Relaxed point defects in Fe2Zr3ScAl6 (R3m)

Each is one defect in a periodic cell, named by the atoms that it adds and removes. Nearby atoms may have rearranged, and its site needn't be the most stable one. Unless it was free, the lattice is the bulk crystal's, which may come from another functional.

One Sc vacancy (Al24Fe8Sc3Zr12, net moment 14.6 μB), relaxed in r2SCAN:
47
Lattice="-5.2889 -3.0536 8.4285 0 6.1071 8.4285 -5.2889 3.0536 -8.4285" pbc="T T T"
Fe -5.289 3.054 -8.413
Al -6.599 2.297 -6.278
Al -3.979 2.297 -6.278
Al -5.289 4.566 -6.278
Zr -5.289 3.054 -3.517
Zr -7.844 1.578 0.468
Zr -2.734 1.578 0.468
Zr -5.289 6.004 0.468
Al -6.611 -0.749 2.132
Al -3.967 -0.749 2.132
Al -5.289 1.521 2.132
Al -9.243 3.81 2.132
Al -6.616 3.82 2.132
Al -3.962 3.82 2.132
Al -1.334 3.81 2.132
Al -7.921 6.1 2.132
Al -2.657 6.1 2.132
Zr -7.931 1.528 3.689
Zr -2.647 1.528 3.689
Zr -5.289 6.105 3.689
Fe -5.289 3.054 4.212
Zr -5.289 -0.007 4.731
Zr -7.94 4.584 4.731
Zr -2.638 4.584 4.731
Al -7.905 0.008 6.292
Al -2.673 0.008 6.292
Al -9.235 2.311 6.292
Al -6.607 2.293 6.277
Al -3.971 2.293 6.277
Al -1.343 2.311 6.292
Al -5.289 4.575 6.277
Al -6.619 6.842 6.292
Al -3.959 6.842 6.292
Sc -5.289 -0.004 7.921
Sc -7.937 4.582 7.921
Sc -2.641 4.582 7.921
Fe -7.872 1.562 8.427
Fe -2.706 1.562 8.427
Fe -5.289 6.036 8.427
Zr -5.289 3.054 8.924
Zr -5.289 3.054 12.119
Fe -5.289 0.015 12.646
Fe -7.92 4.573 12.646
Fe -2.657 4.573 12.646
Al -5.289 1.53 14.748
Al -6.608 3.815 14.748
Al -3.969 3.815 14.748

One Zr vacancy (Al24Fe8Sc4Zr11, net moment 15 μB), relaxed in r2SCAN:
47
Lattice="-5.2889 -3.0536 8.4285 0 6.1071 8.4285 -5.2889 3.0536 -8.4285" pbc="T T T"
Al -6.606 2.293 -6.317
Al -3.972 2.293 -6.317
Al -5.289 4.574 -6.317
Fe -7.922 1.533 -4.217
Fe -2.656 1.533 -4.217
Fe -5.289 6.094 -4.217
Zr -5.289 3.054 -3.685
Sc -5.289 3.054 -0.507
Fe -5.289 0.109 0.013
Fe -7.839 4.526 0.013
Fe -2.739 4.526 0.013
Zr -7.934 1.527 0.49
Zr -2.644 1.527 0.49
Zr -5.289 6.107 0.49
Al -6.617 -0.719 2.141
Al -3.96 -0.719 2.141
Al -9.22 3.789 2.141
Al -1.358 3.789 2.141
Al -7.892 6.09 2.141
Al -2.686 6.09 2.141
Al -5.289 1.531 2.167
Al -6.607 3.815 2.167
Al -3.971 3.815 2.167
Zr -7.941 1.522 3.698
Zr -2.637 1.522 3.698
Zr -5.289 6.116 3.698
Fe -5.289 3.054 4.22
Zr -5.289 -0.001 4.742
Zr -7.934 4.581 4.742
Zr -2.644 4.581 4.742
Al -7.922 0.002 6.3
Al -2.656 0.002 6.3
Al -9.248 2.299 6.3
Al -6.616 2.287 6.289
Al -3.962 2.287 6.289
Al -1.33 2.299 6.3
Al -5.289 4.586 6.289
Al -6.615 6.859 6.3
Al -3.963 6.859 6.3
Sc -5.289 0.115 7.953
Sc -7.834 4.523 7.953
Sc -2.744 4.523 7.953
Zr -5.289 3.054 11.944
Al -5.289 1.537 14.704
Al -6.602 3.812 14.704
Al -3.975 3.812 14.704
Fe -5.289 3.054 16.845

One Fe vacancy (Al24Fe7Sc4Zr12, net moment 7.5 μB), relaxed in r2SCAN:
47
Lattice="-5.2889 -3.0536 8.4285 0 6.1071 8.4285 -5.2889 3.0536 -8.4285" pbc="T T T"
Al -6.61 2.291 -6.313
Al -3.967 2.291 -6.313
Al -5.289 4.58 -6.313
Zr -5.289 3.054 -3.716
Sc -5.289 3.054 -0.532
Fe -5.289 0.015 -0.01
Fe -7.92 4.573 -0.01
Fe -2.658 4.573 -0.01
Zr -7.861 1.569 0.499
Zr -2.717 1.569 0.499
Zr -5.289 6.023 0.499
Al -6.608 -0.762 2.114
Al -3.97 -0.762 2.114
Al -5.289 1.52 2.138
Al -9.253 3.819 2.114
Al -6.617 3.82 2.138
Al -3.961 3.82 2.138
Al -1.325 3.819 2.114
Al -7.933 6.104 2.114
Al -2.644 6.104 2.114
Zr -7.943 1.521 3.666
Zr -2.635 1.521 3.666
Zr -5.289 6.118 3.666
Fe -5.289 3.054 4.208
Zr -5.289 -0.009 4.736
Zr -7.941 4.585 4.736
Zr -2.637 4.585 4.736
Al -7.93 0 6.286
Al -2.648 0 6.286
Al -9.254 2.294 6.286
Al -6.613 2.289 6.285
Al -3.965 2.289 6.285
Al -1.324 2.294 6.286
Al -5.289 4.583 6.285
Al -6.613 6.867 6.286
Al -3.965 6.867 6.286
Sc -5.289 0.042 7.899
Sc -7.897 4.56 7.899
Sc -2.681 4.56 7.899
Zr -5.289 3.054 8.925
Zr -5.289 3.054 12.116
Fe -5.289 -0.003 12.632
Fe -7.936 4.582 12.632
Fe -2.642 4.582 12.632
Al -5.289 1.52 14.713
Al -6.617 3.82 14.713
Al -3.961 3.82 14.713

One Al vacancy (Al23Fe8Sc4Zr12, net moment 10.9 μB), relaxed in r2SCAN:
47
Lattice="-5.2889 -3.0536 8.4285 0 6.1071 8.4285 -5.2889 3.0536 -8.4285" pbc="T T T"
Al -3.971 2.292 -6.301
Al -5.277 4.57 -6.298
Fe -5.288 6.107 -4.203
Zr -5.299 3.058 -3.704
Sc -5.289 3.045 -0.512
Fe -5.324 0.02 -0.002
Fe -0.023 0 0.005
Zr -7.928 1.524 0.498
Zr -2.616 1.579 0.501
Zr -5.309 6.119 0.515
Al -1.378 -0.742 2.131
Al -5.22 1.463 2.119
Al -9.241 3.812 2.13
Al -6.615 3.82 2.127
Al -3.967 3.828 2.129
Al -1.328 3.82 2.136
Al -2.654 6.102 2.129
Zr -7.914 1.515 3.68
Zr -2.619 1.564 3.703
Zr -5.286 6.105 3.694
Fe -7.918 -1.521 4.212
Fe -2.672 -1.511 4.2
Fe -5.287 3.038 4.212
Zr -5.28 -0.005 4.727
Zr -7.942 4.587 4.725
Zr -2.649 4.583 4.74
Al -7.934 0.004 6.295
Al -2.646 0.008 6.298
Al -9.253 2.289 6.307
Al -6.614 2.289 6.295
Al -3.966 2.291 6.303
Al -1.326 2.292 6.314
Al -5.294 4.583 6.308
Al -6.616 6.873 6.283
Al -3.972 6.873 6.308
Sc -5.29 0.001 7.905
Sc -7.926 4.584 7.917
Sc -2.663 4.591 7.923
Fe -7.922 1.52 8.424
Fe -2.656 1.547 8.433
Zr -5.32 3.002 8.929
Al -6.521 5.316 10.548
Al -2.691 3.091 10.56
Zr -5.308 3.012 12.131
Al -5.292 1.529 14.742
Al -6.612 3.816 14.731
Al -3.974 3.814 14.726
